Relaxed surfaces of Ba2PO4I (P21/c)

Miller indices refer to the conventional cell with roughly a = 9.2 Å, b = 9.2 Å, c = 8.8 Å, beta = 110.5°. A slab's termination, or an adsorbate's site, needn't be the most stable one. Unless it was free, the lattice is the bulk crystal's, which may come from another functional.

A (100) slab (16 Ba, 8 I, 32 O and 8 P atoms), relaxed in r2SCAN+rVV10:
64
Lattice="8.8176 0 0 0 9.219 0 0 0 33.225" pbc="T T F"
I 8.489 0.498 8.124
I 4.08 4.111 8.124
Ba 5.773 1.662 10.062
Ba 1.364 2.948 10.062
Ba 4.58 6.325 10.903
Ba 0.171 7.504 10.903
O 1.872 5.38 11.078
O 6.281 8.449 11.078
O 3.397 1.49 11.231
O 7.805 3.119 11.231
O 1.027 0.774 11.523
O 5.436 3.835 11.523
O 7.22 5.587 11.684
O 2.811 8.242 11.684
P 2.482 0.495 11.971
P 6.891 4.114 11.971
P 1.934 5.105 12.605
P 6.343 8.724 12.605
O 6.01 0.981 12.855
O 1.601 3.629 12.855
O 3.387 5.364 13.095
O 7.796 8.464 13.095
O 1.027 6.115 13.337
O 5.435 7.714 13.337
O 2.559 0.745 13.503
O 6.967 3.864 13.503
Ba 8.645 1.767 13.701
Ba 4.237 2.842 13.701
Ba 7.517 6.246 14.493
Ba 3.108 7.582 14.493
I 5.144 0.648 16.547
I 0.735 3.961 16.547
I 4.851 5.258 16.678
I 0.442 8.571 16.678
Ba 2.478 1.637 18.732
Ba 6.887 2.973 18.732
Ba 1.349 6.377 19.524
Ba 5.758 7.452 19.524
O 7.436 5.355 19.722
O 3.028 8.474 19.722
O 0.151 1.505 19.888
O 4.56 3.104 19.888
O 6.608 0.754 20.13
O 2.199 3.855 20.13
O 3.985 5.59 20.37
O 8.394 8.238 20.37
P 8.061 0.495 20.62
P 3.652 4.114 20.62
P 7.513 5.105 21.254
P 3.104 8.724 21.254
O 2.775 0.977 21.541
O 7.184 3.632 21.541
O 0.15 5.383 21.702
O 4.559 8.445 21.702
O 6.598 6.1 21.994
O 2.189 7.729 21.994
O 8.123 0.77 22.147
O 3.714 3.839 22.147
Ba 5.415 1.715 22.322
Ba 1.006 2.894 22.322
Ba 4.222 6.271 23.163
Ba 8.631 7.557 23.163
I 1.506 5.108 25.101
I 5.915 8.721 25.101

A (010) slab (16 Ba, 8 I, 32 O and 8 P atoms), relaxed in r2SCAN+rVV10:
64
Lattice="8.8176 0 0 3.2315 8.6315 0 0 0 33.1612" pbc="T T F"
O 8.913 7.799 7.656
Ba 9.061 1.562 8.257
Ba 6.856 6.689 8.407
O 6.57 1.316 8.74
O 2.651 0.487 8.825
O 11.192 7.915 8.782
P 9.716 8.389 8.809
I 4.04 4.466 8.863
O 9.055 8.008 10.176
P 2.346 0.277 10.316
I 8.516 4.366 10.459
O 0.909 0.79 10.584
O 5.639 7.384 10.596
Ba 5.595 2.102 11.037
O 3.274 1 11.299
Ba 2.893 7.105 11.264
O 7.663 0.968 12.578
Ba 7.369 7.188 12.601
Ba 1.181 2.118 12.83
O 10.017 7.379 13.383
O 4.711 8.032 13.424
O 5.342 0.796 13.459
I 3.922 4.34 13.537
P 6.793 0.287 13.648
P 5.149 8.265 14.871
I 8.013 4.214 15.021
O 7.251 0.529 15.093
O 1.929 1.169 15.149
O 6.596 7.749 15.075
Ba 10.753 6.439 15.774
O 4.266 7.585 15.933
Ba 4.587 1.384 15.983
Ba 8.996 1.384 17.179
O 8.674 7.585 17.228
Ba 6.345 6.439 17.387
O 6.337 1.169 18.012
O 2.842 0.529 18.068
I 3.604 4.214 18.14
O 11.005 7.749 18.086
P 9.557 8.265 18.29
P 2.385 0.287 19.513
I 8.331 4.34 19.624
O 0.933 0.796 19.702
O 9.12 8.032 19.737
O 5.609 7.379 19.778
Ba 5.59 2.118 20.331
O 3.254 0.968 20.583
Ba 2.961 7.188 20.56
O 7.682 1 21.863
Ba 7.302 7.105 21.897
Ba 1.186 2.102 22.124
O 5.318 0.79 22.577
O 10.048 7.384 22.565
I 4.107 4.366 22.702
P 6.755 0.277 22.845
O 4.647 8.008 22.986
O 7.06 0.487 24.336
I 8.449 4.466 24.298
O 2.161 1.316 24.421
O 6.783 7.915 24.379
P 5.308 8.389 24.353
Ba 11.265 6.689 24.754
Ba 4.652 1.562 24.904
O 4.505 7.799 25.505

A (100) slab (24 Ba, 12 I, 48 O and 12 P atoms), relaxed in r2SCAN+rVV10 with the first 36 atoms held:
96
Lattice="8.8176 0 0 0 9.219 0 0 0 41.8565" pbc="T T F"
I 5.149 0.679 16.531
I 0.74 3.931 16.531
I 4.846 5.288 16.693
I 0.437 8.54 16.693
Ba 2.464 1.602 18.743
Ba 6.873 3.008 18.743
Ba 1.377 6.376 19.519
Ba 5.786 7.453 19.519
O 7.538 5.388 19.708
O 3.129 8.441 19.708
O 0.128 1.545 19.923
O 4.537 3.065 19.923
O 6.589 0.759 20.099
O 2.18 3.85 20.099
O 4.005 5.555 20.369
O 8.414 8.274 20.369
P 8.029 0.518 20.615
P 3.62 4.092 20.615
P 7.552 5.127 21.241
P 3.143 8.701 21.241
O 2.758 0.945 21.488
O 7.167 3.664 21.488
O 0.175 5.369 21.757
O 4.584 8.46 21.757
O 6.635 6.154 21.933
O 2.226 7.674 21.933
O 8.043 0.778 22.148
O 3.634 3.831 22.148
Ba 5.386 1.766 22.337
Ba 0.977 2.843 22.337
Ba 4.299 6.211 23.113
Ba 8.708 7.617 23.113
I 1.918 0.679 25.163
I 6.326 3.931 25.163
I 1.614 5.288 25.325
I 6.023 8.54 25.325
I 8.489 0.498 8.124
I 4.08 4.111 8.124
Ba 5.773 1.662 10.062
Ba 1.364 2.948 10.062
Ba 4.58 6.325 10.903
Ba 0.171 7.504 10.903
O 1.872 5.38 11.078
O 6.281 8.449 11.078
O 3.397 1.49 11.231
O 7.805 3.119 11.231
O 1.027 0.774 11.523
O 5.436 3.835 11.523
O 7.22 5.587 11.684
O 2.811 8.242 11.684
P 2.482 0.495 11.971
P 6.891 4.114 11.971
P 1.934 5.105 12.605
P 6.343 8.724 12.605
O 6.01 0.981 12.855
O 1.601 3.629 12.855
O 3.387 5.364 13.095
O 7.796 8.464 13.095
O 1.027 6.115 13.337
O 5.435 7.714 13.337
O 2.559 0.745 13.503
O 6.967 3.864 13.503
Ba 8.645 1.767 13.701
Ba 4.237 2.842 13.701
Ba 7.517 6.246 14.493
Ba 3.108 7.582 14.493
Ba 8.064 1.637 27.363
Ba 3.655 2.973 27.363
Ba 6.935 6.377 28.156
Ba 2.527 7.452 28.156
O 4.205 5.355 28.353
O 8.614 8.474 28.353
O 5.737 1.505 28.52
O 1.328 3.104 28.52
O 3.377 0.754 28.762
O 7.785 3.855 28.762
O 0.754 5.59 29.002
O 5.162 8.238 29.002
P 4.829 0.495 29.251
P 0.42 4.114 29.251
P 4.281 5.105 29.885
P 8.69 8.724 29.885
O 8.361 0.977 30.172
O 3.952 3.632 30.172
O 5.736 5.383 30.334
O 1.328 8.445 30.334
O 3.367 6.1 30.625
O 7.776 7.729 30.625
O 4.891 0.77 30.778
O 0.482 3.839 30.778
Ba 2.184 1.715 30.954
Ba 6.592 2.894 30.954
Ba 0.99 6.271 31.794
Ba 5.399 7.557 31.794
I 7.092 5.108 33.733
I 2.683 8.721 33.733
